Relaxed structures: Fm-3m ZrO2(111) on Fdd2 PtF4(100)

7 cells of ZrO2(111) on 3 of PtF4(100), with [2-31] along [01-3]; the film is strained by +0.9% and +0.8% in the plane and −0.8% along its normal. The learned potential PET-MAD placed the film on the substrate, for up to three pairs of terminations. DFT then relaxed up to 6 Å on each side of the interface, with the rest of the substrate held and the rest of the film rigid, and the same atoms of each slab alone.

The strained slab of Fm-3m ZrO2(111) alone (98 O and 49 Zr atoms), relaxed in r2SCAN+rVV10:
147
Lattice="8.3004 4.7977 0 -8.3004 4.7977 0 0 0 32" pbc="T T F"
O 0.16 2.053 6.554
O 3.716 2.735 6.554
O -5.771 4.11 6.555
O -2.214 4.793 6.555
O 1.344 5.478 6.553
O 4.9 6.166 6.554
O -1.03 8.22 6.553
Zr 2.128 1.37 7.32
Zr -3.8 3.427 7.321
Zr -0.242 4.111 7.321
Zr 3.312 4.8 7.322
Zr 6.87 5.482 7.322
Zr -2.617 6.854 7.321
Zr 0.941 7.539 7.322
O -1.819 2.737 8.042
O 1.738 3.425 8.043
O 5.294 4.11 8.042
O -7.751 4.794 8.042
O -4.191 5.48 8.044
O -0.633 6.165 8.043
O 2.921 6.85 8.042
O 2.13 1.369 9.446
O -3.798 3.425 9.447
O -0.241 4.111 9.447
O 3.317 4.798 9.448
O 6.873 5.482 9.448
O -2.612 6.854 9.447
O 0.945 7.539 9.448
Zr -1.822 2.74 10.175
Zr 1.735 3.426 10.174
Zr 5.293 4.111 10.175
Zr -7.75 4.796 10.175
Zr -4.194 5.482 10.174
Zr -0.636 6.168 10.174
Zr 2.922 6.853 10.175
O 0.155 2.055 10.893
O 3.711 2.74 10.893
O -5.774 4.112 10.893
O -2.218 4.797 10.893
O 1.34 5.482 10.893
O 4.898 6.168 10.894
O -1.032 8.223 10.894
O -1.823 2.742 12.368
O 1.735 3.428 12.368
O 5.292 4.113 12.368
O -7.752 4.798 12.368
O -4.194 5.484 12.368
O -0.637 6.169 12.368
O 2.92 6.854 12.368
Zr 0.154 2.058 13.091
Zr 3.711 2.743 13.091
Zr -5.775 4.114 13.091
Zr -2.218 4.799 13.091
Zr 1.339 5.484 13.091
Zr 4.897 6.17 13.091
Zr -1.032 8.226 13.091
O 2.129 1.372 13.812
O -3.8 3.428 13.812
O -0.242 4.114 13.812
O 3.315 4.799 13.812
O 6.872 5.484 13.812
O -2.614 6.855 13.812
O 0.944 7.54 13.812
O 0.154 2.057 15.279
O 3.711 2.742 15.279
O -5.775 4.113 15.279
O -2.218 4.798 15.279
O 1.339 5.484 15.279
O 4.897 6.169 15.279
O -1.032 8.225 15.279
Zr 2.13 1.372 16.002
Zr -3.799 3.428 16.002
Zr -0.242 4.114 16.002
Zr 3.316 4.799 16.002
Zr 6.873 5.485 16.002
Zr -2.613 6.855 16.002
Zr 0.944 7.541 16.002
O -1.823 2.743 16.724
O 1.734 3.428 16.724
O 5.291 4.114 16.724
O -7.752 4.799 16.724
O -4.195 5.484 16.724
O -0.637 6.17 16.724
O 2.92 6.855 16.724
O 2.13 1.371 18.19
O -3.799 3.428 18.19
O -0.242 4.113 18.19
O 3.316 4.798 18.19
O 6.873 5.484 18.19
O -2.613 6.854 18.19
O 0.944 7.54 18.19
Zr -1.823 2.743 18.913
Zr 1.734 3.428 18.913
Zr 5.292 4.114 18.913
Zr -7.752 4.799 18.913
Zr -4.194 5.484 18.913
Zr -0.637 6.17 18.913
Zr 2.92 6.855 18.913
O 0.153 2.057 19.635
O 3.71 2.743 19.635
O -5.776 4.114 19.635
O -2.219 4.799 19.635
O 1.339 5.484 19.635
O 4.896 6.17 19.635
O -1.033 8.226 19.635
O -1.825 2.742 21.104
O 1.732 3.427 21.104
O 5.29 4.113 21.104
O -7.754 4.798 21.104
O -4.197 5.484 21.104
O -0.639 6.169 21.104
O 2.918 6.854 21.104
Zr 0.154 2.053 21.821
Zr 3.711 2.738 21.821
Zr -5.775 4.109 21.821
Zr -2.218 4.795 21.821
Zr 1.34 5.48 21.821
Zr 4.897 6.165 21.821
Zr -1.032 8.222 21.821
O 2.126 1.372 22.554
O -3.803 3.428 22.554
O -0.245 4.114 22.554
O 3.312 4.799 22.554
O 6.869 5.484 22.554
O -2.617 6.855 22.554
O 0.94 7.54 22.554
O 0.151 2.056 23.957
O 3.708 2.742 23.957
O -5.778 4.112 23.957
O -2.221 4.798 23.957
O 1.337 5.483 23.957
O 4.894 6.168 23.957
O -1.035 8.225 23.957
Zr 2.124 1.366 24.684
Zr -3.805 3.422 24.684
Zr -0.248 4.107 24.684
Zr 3.309 4.793 24.684
Zr 6.867 5.478 24.684
Zr -2.619 6.849 24.684
Zr 0.938 7.535 24.684
O -1.826 2.744 25.459
O 1.732 3.43 25.459
O 5.289 4.115 25.459
O -7.755 4.801 25.459
O -4.197 5.486 25.459
O -0.64 6.171 25.459
O 2.917 6.857 25.459
